Relaxed surfaces of Sc5As3 (Pnma)

Miller indices refer to the conventional cell with roughly a = 10.7 Å, b = 8.1 Å, c = 7.2 Å. A slab's termination, or an adsorbate's site, needn't be the most stable one. Unless it was free, the lattice is the bulk crystal's, which may come from another functional.

A (401) slab (60 As and 100 Sc atoms), relaxed in r2SCAN+rVV10:
160
Lattice="8.121 0 0 0 30.8031 0 0 0 27.3793" pbc="T T F"
Sc 6.091 1.246 7.632
As 6.091 16.37 7.949
As 6.091 29.344 8.106
Sc 6.091 8.154 8.243
As 4.083 20.491 8.342
As 8.099 20.491 8.342
Sc 2.03 8.053 8.42
As 2.03 28.362 8.448
Sc 6.091 13.8 8.495
As 0.034 24.365 8.542
As 4.027 24.365 8.542
Sc 4.431 27.246 8.507
Sc 7.751 27.246 8.507
Sc 0.454 16.081 8.643
Sc 3.607 16.081 8.643
Sc 6.091 22.317 8.586
Sc 6.091 4.487 8.735
Sc 4.556 11.157 8.681
Sc 7.625 11.157 8.681
Sc 2.03 13.37 8.655
Sc 2.03 22.368 8.729
As 4.106 2.452 8.959
As 8.075 2.452 8.959
Sc 2.03 4.34 9.098
Sc 6.091 18.785 9.116
Sc 0.287 30.422 9.07
Sc 3.773 30.422 9.07
As 0.022 6.389 9.208
As 4.038 6.389 9.208
Sc 2.03 18.961 9.231
As 2.03 10.597 9.292
Sc 2.03 25.675 9.748
Sc 6.091 25.234 10.04
As 6.091 9.579 10.406
As 4.101 13.756 10.455
As 8.081 13.756 10.455
Sc 6.091 1.499 10.682
Sc 2.03 1.471 10.818
Sc 6.091 28.664 10.942
Sc 0.473 9.055 10.973
Sc 3.587 9.055 10.973
Sc 6.091 15.721 10.979
As 0.096 17.721 10.982
As 3.964 17.721 10.982
Sc 6.091 6.884 11.059
Sc 4.443 20.569 11.087
Sc 7.738 20.569 11.087
Sc 2.03 6.512 11.233
Sc 2.03 15.635 11.242
As 6.091 22.697 11.241
Sc 2.03 28.675 11.2
Sc 4.516 4.376 11.293
Sc 7.665 4.376 11.293
As 2.03 21.627 11.32
Sc 6.091 11.973 11.515
Sc 0.39 23.753 11.494
Sc 3.67 23.753 11.494
As 4.112 26.648 11.467
As 8.07 26.648 11.467
Sc 2.03 12.033 11.571
As 0.027 30.557 11.806
As 4.034 30.557 11.806
As 2.03 3.838 11.983
Sc 2.03 19.038 12.52
Sc 6.091 18.544 12.589
As 6.091 2.853 12.916
As 4.119 6.948 13.031
As 8.062 6.948 13.031
Sc 6.091 25.529 13.167
Sc 2.03 25.659 13.223
As 0.087 10.937 13.259
As 3.974 10.937 13.259
Sc 6.091 8.932 13.416
Sc 4.466 13.838 13.389
Sc 7.715 13.838 13.389
Sc 6.091 0.196 13.614
Sc 2.03 8.897 13.632
As 6.091 15.979 13.634
Sc 0.445 2.37 13.686
Sc 3.615 2.37 13.686
As 2.03 14.824 13.746
Sc 6.091 21.906 13.747
Sc 4.506 28.434 13.694
Sc 7.676 28.434 13.694
Sc 2.03 30.607 13.766
Sc 0.406 16.966 13.99
Sc 3.655 16.966 13.99
Sc 2.03 21.871 13.963
As 4.147 19.866 14.12
As 8.034 19.866 14.12
Sc 6.091 5.144 14.156
Sc 2.03 5.274 14.212
As 0.059 23.855 14.349
As 4.002 23.855 14.349
As 2.03 27.95 14.464
Sc 2.03 12.259 14.791
Sc 6.091 11.765 14.859
As 6.091 26.965 15.396
As 4.087 0.246 15.573
As 8.094 0.246 15.573
Sc 6.091 18.771 15.808
As 0.051 4.156 15.912
As 4.009 4.156 15.912
Sc 4.451 7.05 15.886
Sc 7.731 7.05 15.886
Sc 2.03 18.83 15.864
As 2.03 8.106 16.138
As 6.091 9.176 16.059
Sc 6.091 15.168 16.138
Sc 6.091 24.291 16.146
Sc 0.456 26.427 16.087
Sc 3.605 26.427 16.087
Sc 6.091 2.128 16.179
Sc 0.383 10.234 16.293
Sc 3.678 10.234 16.293
Sc 2.03 23.919 16.321
Sc 2.03 2.139 16.438
As 4.157 13.082 16.398
As 8.025 13.082 16.398
Sc 2.03 15.082 16.4
Sc 4.534 21.748 16.406
Sc 7.648 21.748 16.406
Sc 6.091 29.332 16.561
Sc 2.03 29.304 16.697
As 0.04 17.047 16.924
As 4.02 17.047 16.924
As 2.03 21.224 16.974
Sc 2.03 5.569 17.339
Sc 6.091 5.128 17.632
Sc 6.091 11.842 18.149
As 6.091 20.207 18.087
As 4.083 24.414 18.172
As 8.099 24.414 18.172
Sc 4.348 0.381 18.309
Sc 7.834 0.381 18.309
Sc 2.03 12.018 18.263
Sc 6.091 26.463 18.282
As 0.046 28.352 18.42
As 4.015 28.352 18.42
Sc 2.03 26.316 18.645
Sc 6.091 8.435 18.651
Sc 4.514 14.722 18.736
Sc 7.667 14.722 18.736
Sc 6.091 17.433 18.725
Sc 0.496 19.646 18.698
Sc 3.565 19.646 18.698
As 4.094 6.438 18.838
As 8.087 6.438 18.838
Sc 2.03 8.486 18.793
As 6.091 2.441 18.932
Sc 0.37 3.557 18.873
Sc 3.69 3.557 18.873
Sc 2.03 17.003 18.885
As 0.022 10.312 19.037
As 4.038 10.312 19.037
Sc 6.091 22.75 18.959
Sc 2.03 22.649 19.137
As 2.03 1.459 19.273
As 2.03 14.433 19.43
Sc 2.03 29.557 19.748

A (010) slab (24 As and 40 Sc atoms), relaxed in r2SCAN+rVV10:
64
Lattice="7.2206 0 0 0 10.7064 0 0 0 30.9903" pbc="T T F"
As 2.901 3.454 7.595
As 0.709 8.808 7.595
Sc 2.278 0.724 7.779
Sc 1.332 6.077 7.779
As 6.528 5.064 9.244
As 4.303 10.417 9.244
Sc 3.819 5.291 9.299
Sc 7.012 10.645 9.299
Sc 4.737 2.374 9.476
Sc 6.094 7.728 9.476
Sc 1.091 3.083 9.581
Sc 2.52 8.436 9.581
Sc 2.262 0.653 10.984
Sc 1.348 6.006 10.984
As 3.145 3.493 11.4
As 0.465 8.846 11.4
As 6.718 1.773 11.504
As 4.113 7.126 11.504
Sc 5.848 4.588 11.825
Sc 4.983 9.942 11.825
Sc 1.167 2.964 13.411
Sc 2.443 8.317 13.411
As 3.016 0.187 13.468
Sc 4.71 2.197 13.451
Sc 3.403 5.299 13.48
As 0.594 5.54 13.468
Sc 6.121 7.55 13.451
Sc 0.208 10.653 13.48
Sc 5.845 4.559 15.071
Sc 4.986 9.912 15.071
As 6.767 1.852 15.42
As 4.064 7.205 15.42
As 3.157 3.501 15.571
As 0.453 8.855 15.571
Sc 2.235 0.794 15.92
Sc 1.375 6.147 15.92
Sc 7.013 0.054 17.51
Sc 1.1 3.157 17.54
As 6.627 5.166 17.522
Sc 3.818 5.407 17.51
Sc 2.51 8.51 17.54
As 4.204 10.519 17.522
Sc 4.777 2.389 17.58
Sc 6.054 7.742 17.58
Sc 2.237 0.765 19.165
Sc 1.373 6.118 19.165
As 3.108 3.58 19.487
As 0.503 8.933 19.487
As 6.756 1.861 19.591
As 4.075 7.214 19.591
Sc 5.873 4.7 20.007
Sc 4.958 10.053 20.007
Sc 4.701 2.271 21.41
Sc 6.13 7.624 21.41
Sc 1.127 2.979 21.514
Sc 2.483 8.332 21.514
Sc 0.209 0.062 21.691
As 2.918 0.289 21.747
Sc 3.402 5.415 21.691
As 0.692 5.642 21.747
Sc 5.889 4.63 23.211
Sc 4.942 9.983 23.211
As 6.511 1.899 23.395
As 4.32 7.252 23.395

A (410) slab (60 As and 100 Sc atoms), relaxed in r2SCAN+rVV10:
160
Lattice="7.2206 0 0 0 34.203 0 0 0 26.9048" pbc="T T F"
As 0.587 3.534 7.428
As 3.023 20.635 7.428
As 0.453 14.314 7.707
As 3.157 31.416 7.707
Sc 3.334 3.391 7.751
Sc 2.216 12.378 7.785
Sc 0.276 20.492 7.751
Sc 1.395 29.48 7.785
Sc 1.553 5.924 7.945
As 3.95 10.254 7.917
Sc 2.057 23.026 7.945
As 6.881 27.355 7.917
Sc 6.006 1.66 7.986
Sc 4.825 18.761 7.986
Sc 5.879 12.272 8.311
Sc 4.952 29.374 8.311
Sc 2.387 16.133 8.598
Sc 1.224 33.234 8.598
Sc 4.039 7.478 8.76
Sc 1.593 9.159 8.827
Sc 6.792 24.579 8.76
Sc 2.017 26.26 8.827
As 3.318 1 8.93
Sc 5.904 4.786 8.94
As 6.717 7.376 8.927
As 0.293 18.101 8.93
Sc 4.926 21.888 8.94
As 4.114 24.478 8.927
As 3.942 13.884 9.235
Sc 6.023 15.822 9.215
As 6.889 30.986 9.235
Sc 4.808 32.924 9.215
As 0.601 11.363 9.945
As 3.009 28.464 9.945
Sc 1.258 2.888 10.018
Sc 2.352 19.99 10.018
As 3.232 4.976 10.052
As 0.379 22.078 10.052
As 6.906 0.62 10.426
Sc 5.818 9.538 10.375
Sc 3.394 11.377 10.397
Sc 1.323 13.897 10.442
As 3.924 17.722 10.426
Sc 5.013 26.64 10.375
Sc 0.217 28.478 10.397
Sc 2.287 30.999 10.442
Sc 4.768 2.563 10.753
Sc 6.063 19.664 10.753
Sc 1.117 6.706 11.008
Sc 2.493 23.807 11.008
As 3.179 8.71 11.261
Sc 1.311 16.928 11.331
As 0.432 25.812 11.261
Sc 2.299 34.03 11.331
Sc 5.862 12.572 11.51
Sc 4.969 29.673 11.51
Sc 3.782 15.243 11.613
Sc 7.049 32.345 11.613
As 6.779 4.348 11.66
As 4.052 21.449 11.66
Sc 4.805 6.511 11.771
As 6.532 15.13 11.802
Sc 6.026 23.612 11.771
As 4.299 32.231 11.802
Sc 1.182 10.551 12.462
Sc 2.428 27.653 12.462
As 3.017 1.995 12.659
As 3.15 12.758 12.742
As 0.593 19.096 12.659
As 0.461 29.859 12.742
Sc 0.237 1.895 12.893
Sc 2.228 4.505 12.85
As 6.775 8.334 12.859
Sc 3.373 18.996 12.893
Sc 1.382 21.606 12.85
As 4.056 25.436 12.859
Sc 4.979 0.178 13.19
Sc 4.702 10.288 13.216
Sc 5.852 17.279 13.19
Sc 6.129 27.39 13.216
Sc 2.242 7.535 13.715
Sc 1.091 14.526 13.689
Sc 1.368 24.636 13.715
Sc 2.519 31.628 13.689
Sc 6.984 5.818 14.012
As 3.165 16.48 14.046
Sc 3.847 22.92 14.012
As 0.445 33.582 14.046
Sc 4.993 3.208 14.055
Sc 5.838 20.31 14.055
As 4.203 5.718 14.246
As 6.76 12.057 14.163
As 6.628 22.82 14.246
As 4.071 29.158 14.163
Sc 4.793 14.263 14.443
Sc 6.038 31.365 14.443
Sc 2.416 1.202 15.134
As 2.922 9.684 15.103
Sc 1.194 18.304 15.134
As 0.689 26.786 15.103
As 0.442 3.365 15.245
As 3.168 20.467 15.245
Sc 0.171 9.571 15.292
Sc 3.439 26.673 15.292
Sc 2.252 12.243 15.395
Sc 1.358 29.344 15.395
Sc 4.921 7.886 15.574
As 6.789 16.104 15.644
Sc 5.91 24.987 15.574
As 4.042 33.206 15.644
Sc 6.103 1.007 15.896
Sc 4.728 18.109 15.896
Sc 2.452 5.15 16.151
Sc 1.158 22.252 16.151
As 0.314 7.093 16.478
Sc 4.933 10.917 16.463
Sc 7.004 13.438 16.508
Sc 2.208 15.276 16.53
As 3.296 24.194 16.478
Sc 5.898 28.019 16.463
Sc 3.827 30.539 16.508
Sc 1.402 32.378 16.53
As 3.989 2.737 16.853
Sc 5.963 4.825 16.886
As 6.842 19.838 16.853
Sc 4.868 21.926 16.886
As 4.211 13.452 16.959
As 6.62 30.553 16.959
Sc 2.412 8.992 17.69
As 0.332 10.93 17.67
Sc 1.198 26.094 17.69
As 3.279 28.032 17.67
As 0.503 0.337 17.977
Sc 1.316 2.927 17.964
As 3.903 6.713 17.974
As 3.107 17.438 17.977
Sc 2.294 20.028 17.964
As 6.928 23.815 17.974
Sc 3.182 0.235 18.144
Sc 5.204 15.656 18.077
Sc 0.428 17.337 18.144
Sc 5.627 32.757 18.077
Sc 5.997 8.682 18.306
Sc 4.834 25.783 18.306
Sc 2.269 12.542 18.594
Sc 1.342 29.644 18.594
Sc 1.215 6.053 18.919
Sc 2.395 23.155 18.919
Sc 5.668 1.788 18.96
As 0.339 14.561 18.988
Sc 5.163 18.89 18.96
As 3.271 31.662 18.988
Sc 5.826 12.436 19.12
Sc 5.005 29.538 19.12
Sc 3.886 4.322 19.153
As 4.063 10.5 19.197
Sc 6.945 21.424 19.153
As 6.768 27.602 19.197
As 6.634 4.179 19.476
As 4.197 21.281 19.476

A (301) slab (48 As and 80 Sc atoms), relaxed in r2SCAN+rVV10:
128
Lattice="8.121 0 0 0 24.1633 0 0 0 27.7016" pbc="T T F"
Sc 6.091 1.191 7.707
Sc 2.03 6.315 7.659
Sc 6.091 18.389 7.717
Sc 2.03 1.039 7.867
Sc 4.54 4.295 8.011
Sc 7.641 4.295 8.011
As 6.091 15.731 8.416
As 2.03 3.662 8.457
Sc 6.091 21.71 8.517
As 2.03 14.782 8.845
As 0.012 23.657 8.811
As 4.048 23.657 8.811
As 4.105 19.706 8.929
As 8.076 19.706 8.929
Sc 2.03 21.597 8.905
Sc 4.431 13.677 8.998
Sc 7.751 13.677 8.998
As 4.071 6.778 9.294
As 8.111 6.778 9.294
As 0.022 10.778 9.278
As 4.039 10.778 9.278
Sc 0.287 16.891 9.286
Sc 3.773 16.891 9.286
Sc 6.091 8.771 9.546
As 6.091 2.759 9.732
Sc 2.03 8.894 9.681
Sc 0.469 2.274 10.328
Sc 3.591 2.274 10.328
Sc 2.03 12.21 10.376
Sc 6.091 0.134 10.625
Sc 2.03 5.258 10.609
Sc 6.091 5.184 10.659
Sc 6.091 11.813 10.704
Sc 6.091 18.917 10.734
Sc 2.03 23.959 10.821
Sc 2.03 18.898 10.872
Sc 4.518 21.836 11.082
Sc 7.664 21.836 11.082
Sc 6.091 15.304 11.299
Sc 2.03 15.338 11.562
As 2.03 21.369 11.819
As 4.111 13.326 11.989
As 8.071 13.326 11.989
As 0.025 17.271 11.997
As 4.035 17.271 11.997
Sc 4.46 7.229 12.14
Sc 7.721 7.229 12.14
As 6.091 9.403 12.138
As 2.03 8.253 12.28
Sc 0.415 10.417 12.253
Sc 3.645 10.417 12.253
As 0.092 4.339 12.46
As 3.968 4.339 12.46
As 4.123 0.383 12.581
As 8.059 0.383 12.581
Sc 6.091 2.38 12.815
As 6.091 20.472 12.844
Sc 2.03 2.363 13.008
Sc 0.448 20.061 13.65
Sc 3.612 20.061 13.65
Sc 2.03 5.831 13.773
Sc 6.091 12.367 13.784
Sc 2.03 12.503 13.836
Sc 6.091 17.878 13.761
Sc 6.091 5.386 13.928
Sc 2.03 17.503 13.941
Sc 6.091 22.877 13.866
Sc 2.03 23.013 13.917
Sc 4.509 15.319 14.052
Sc 7.673 15.319 14.052
Sc 6.091 8.854 14.693
Sc 2.03 8.837 14.887
As 2.03 14.909 14.857
As 0.062 10.834 15.12
As 3.998 10.834 15.12
As 4.153 6.878 15.242
As 8.029 6.878 15.242
Sc 4.476 0.8 15.448
Sc 7.706 0.8 15.448
As 6.091 2.964 15.422
As 2.03 1.814 15.564
Sc 0.4 3.988 15.561
Sc 3.661 3.988 15.561
As 4.086 18.109 15.705
As 8.096 18.109 15.705
As 0.05 22.054 15.712
As 4.01 22.054 15.712
As 6.091 14.012 15.882
Sc 6.091 20.042 16.14
Sc 2.03 20.077 16.403
Sc 0.457 13.545 16.619
Sc 3.603 13.545 16.619
Sc 6.091 16.482 16.83
Sc 6.091 11.422 16.881
Sc 2.03 6.033 17.042
Sc 2.03 16.464 16.967
Sc 2.03 23.568 16.998
Sc 6.091 5.959 17.092
Sc 2.03 11.083 17.077
Sc 6.091 23.17 17.326
Sc 4.53 8.943 17.374
Sc 7.652 8.943 17.374
Sc 6.091 2.323 18.02
As 2.03 8.458 17.97
Sc 2.03 2.446 18.155
As 4.082 0.439 18.424
As 8.099 0.439 18.424
As 0.01 4.439 18.408
As 4.05 4.439 18.408
Sc 4.348 18.489 18.416
Sc 7.834 18.489 18.416
Sc 0.37 21.703 18.704
Sc 3.691 21.703 18.704
Sc 6.091 13.784 18.796
As 0.045 15.674 18.772
As 4.016 15.674 18.772
As 4.073 11.723 18.891
As 8.109 11.723 18.891
As 6.091 20.598 18.857
As 6.091 7.555 19.245
Sc 2.03 13.671 19.185
As 2.03 19.649 19.286
Sc 0.48 6.922 19.69
Sc 3.581 6.922 19.69
Sc 6.091 10.178 19.834
Sc 6.091 4.902 20.042
Sc 2.03 10.026 19.995
Sc 2.03 16.991 19.985

A (100) slab (12 As and 20 Sc atoms), relaxed in r2SCAN+rVV10 with the first 16 atoms held:
32
Lattice="7.2206 0 0 0 8.121 0 0 0 24.5226" pbc="T T F"
As 3.154 4.136 10.061
As 3.154 8.045 10.061
Sc 1.093 6.091 10.421
Sc 1.198 2.03 10.592
Sc 4.809 6.091 11.188
Sc 4.703 2.03 11.359
As 6.765 0.076 11.719
As 6.765 3.985 11.719
Sc 2.235 4.492 12.803
Sc 2.235 7.689 12.803
As 3.004 2.03 13.368
Sc 7.009 6.091 13.525
Sc 0.211 2.03 13.608
As 4.217 6.091 13.765
Sc 4.986 0.432 14.33
Sc 4.986 3.629 14.33
Sc 1.536 4.467 7.673
Sc 1.536 7.715 7.673
As 0.515 2.03 7.914
Sc 3.419 2.03 8.226
Sc 3.991 6.091 8.167
As 6.68 6.091 8.157
Sc 5.893 0.383 9.077
Sc 5.893 3.678 9.077
As 0.409 4.119 15.45
As 0.409 8.062 15.45
Sc 2.496 6.091 15.836
Sc 2.562 2.03 16.022
Sc 5.777 6.091 16.434
Sc 5.962 2.03 16.658
As 4.102 0.014 16.94
As 4.102 4.047 16.94

A (212) slab (48 As and 80 Sc atoms), relaxed in r2SCAN+rVV10:
128
Lattice="12.9138 0 0 -4.0374 17.3102 0 0 0 26.3306" pbc="T T F"
Sc -3.304 16.837 7.734
As 9.058 8.38 7.76
Sc 1.813 14.572 7.766
As -1.35 14.795 7.776
Sc -0.992 8.526 8.03
Sc 0.033 17.112 8.072
As 12.173 1.795 8.26
As 1.61 8.613 8.255
Sc 7.302 10.334 8.398
As 4.481 15.069 8.419
Sc 6.334 17.011 8.436
Sc 9.907 6.02 8.528
Sc 4.182 8.79 8.917
As 5.151 2.042 9.002
Sc 1.83 11.172 9.003
Sc 9.747 13.081 8.997
Sc 2.185 1.931 9.071
As 2.223 4.56 9.051
As -1.256 11.034 9.084
Sc 2.961 17.259 9.091
Sc 6.469 13.368 9.256
Sc -0.373 4.493 9.432
Sc 10.011 2.944 9.546
Sc 7.151 7.363 9.502
As 8.228 15.459 9.628
As 4.573 11.31 9.735
As 7.851 4.773 9.788
Sc -0.124 13.388 9.842
Sc 4.69 4.532 9.936
Sc -1.869 16.143 10.246
Sc 1.89 6.815 10.325
Sc 9.689 9.223 10.28
As -1.236 7.059 10.392
Sc 3.091 13.667 10.426
As 1.145 15.788 10.366
As 9.005 0.757 10.632
Sc 12.291 0.671 10.793
Sc 0.133 9.431 10.831
As 8.216 11.652 10.882
As 4.657 7.272 11.09
Sc 7.064 2.593 11.171
Sc 6.334 9.62 11.167
Sc 5.755 15.594 11.205
Sc 4.442 0.981 11.469
As 1.828 1.111 11.687
Sc 1.902 3.743 11.685
Sc 9.775 5.496 11.724
As 11.644 3.375 11.846
Sc 3.163 9.81 11.839
Sc -1.882 11.531 11.82
As 1.258 11.856 11.757
As -1.862 14.149 11.942
Sc 5.789 12.626 12.221
Sc 8.416 14.244 12.154
Sc 6.61 5.615 12.257
As 8.237 7.898 12.283
Sc 3.061 16.968 12.344
As 4.654 3.654 12.579
Sc -0.062 5.836 12.592
Sc 0.618 14.473 12.845
As 3.817 14.474 12.804
Sc -1.863 8.511 12.926
As 1.284 8.197 13.047
Sc 9.69 1.552 13.093
Sc 3.223 6.068 13.238
As 7.593 16.733 13.283
Sc -2.175 16.419 13.404
As 5.06 10.457 13.527
Sc 8.258 10.457 13.486
Sc 0.062 1.784 13.739
As 8.26 3.966 13.751
Sc 5.815 7.962 13.987
As 0.64 17.032 14.047
Sc 6.304 2.005 14.073
Sc 3.087 12.304 14.109
Sc 0.46 10.686 14.176
As -2.176 10.781 14.389
As 1.269 4.245 14.485
Sc -2.156 13.399 14.511
Sc 5.713 15.12 14.492
Sc 3.139 2.124 14.606
Sc 11.012 3.877 14.645
As 11.086 6.509 14.644
As 7.618 13.074 14.573
Sc 8.472 6.639 14.862
Sc 3.121 9.336 15.126
As 8.256 0.347 15.241
Sc 5.85 5.027 15.159
Sc 2.543 15.31 15.164
As 0.66 13.278 15.448
Sc 0.623 6.949 15.538
Sc 8.743 15.499 15.5
As 3.909 6.863 15.699
As 1.236 0.561 15.938
Sc 5.786 11.264 15.905
Sc 11.024 0.805 16.005
As 7.732 9.142 15.965
Sc 10.745 8.787 16.084
Sc -0.813 15.707 16.051
Sc 8.223 3.088 16.395
As 5.063 2.847 16.543
Sc 9 11.542 16.489
As 4.304 13.62 16.595
As 0.648 9.471 16.703
Sc 5.763 0.257 16.828
Sc 2.903 4.676 16.785
Sc 0.373 3.127 16.899
Sc 2.407 11.562 17.075
Sc 5.916 7.671 17.24
As -2.781 13.896 17.247
As 10.691 3.06 17.28
As 7.763 5.578 17.328
Sc 10.729 5.689 17.259
Sc -0.87 11.849 17.334
Sc 7.046 13.758 17.328
Sc 4.694 16.14 17.413
Sc 3.007 1.6 17.803
Sc 2.542 7.919 17.894
As 4.395 9.861 17.912
Sc 1.575 14.596 17.933
As 0.741 5.825 18.07
As 7.266 16.317 18.075
Sc 8.844 7.818 18.258
Sc -3.045 16.404 18.3
Sc -0.733 8.094 18.597
As 10.226 10.135 18.555
Sc 7.063 10.358 18.564
As -0.182 16.55 18.571

A (001) slab (24 As and 40 Sc atoms), relaxed in r2SCAN+rVV10:
64
Lattice="8.121 0 0 0 10.7064 0 0 0 28.4816" pbc="T T F"
Sc 0.404 6.305 7.534
Sc 3.656 6.305 7.534
Sc 6.091 3.001 7.902
Sc 2.03 3.24 8.002
As 6.091 5.555 8.16
As 0.051 8.796 8.535
As 4.01 8.796 8.535
Sc 6.091 10.549 8.521
Sc 2.03 10.637 8.839
As 4.102 1.8 9.262
As 8.079 1.8 9.262
As 2.03 5.362 9.432
Sc 6.091 7.514 9.955
Sc 4.473 4.533 10.154
Sc 7.708 4.533 10.154
Sc 2.03 7.848 10.186
Sc 4.506 9.972 11.034
Sc 7.676 9.972 11.034
Sc 2.03 2.29 11.241
Sc 6.091 2.186 11.311
As 2.03 10.424 11.773
As 4.147 7.201 12.056
As 8.035 7.201 12.056
Sc 2.03 5.39 12.226
Sc 6.091 5.302 12.654
As 0.076 3.494 12.861
As 3.984 3.494 12.861
As 6.091 0.187 13.046
Sc 2.03 8.49 13.582
Sc 6.091 8.321 13.669
Sc 0.439 0.755 13.774
Sc 3.621 0.755 13.774
Sc 0.439 6.108 14.708
Sc 3.621 6.108 14.708
Sc 6.091 2.968 14.812
Sc 2.03 3.136 14.899
As 6.091 5.541 15.436
As 0.076 8.847 15.621
As 3.984 8.847 15.621
Sc 6.091 10.656 15.828
Sc 2.03 0.037 16.255
As 4.147 1.848 16.425
As 8.035 1.848 16.425
As 2.03 5.07 16.708
Sc 6.091 7.539 17.171
Sc 2.03 7.643 17.241
Sc 4.506 4.618 17.447
Sc 7.676 4.618 17.447
Sc 2.03 2.495 18.295
Sc 4.473 9.886 18.328
Sc 7.708 9.886 18.328
Sc 6.091 2.161 18.527
As 2.03 0.009 19.05
As 4.102 7.153 19.22
As 8.079 7.153 19.22
Sc 2.03 5.284 19.643
As 0.051 3.443 19.946
As 4.01 3.443 19.946
Sc 6.091 5.196 19.961
As 6.091 0.201 20.322
Sc 2.03 8.593 20.48
Sc 6.091 8.355 20.58
Sc 0.404 0.952 20.948
Sc 3.656 0.952 20.948
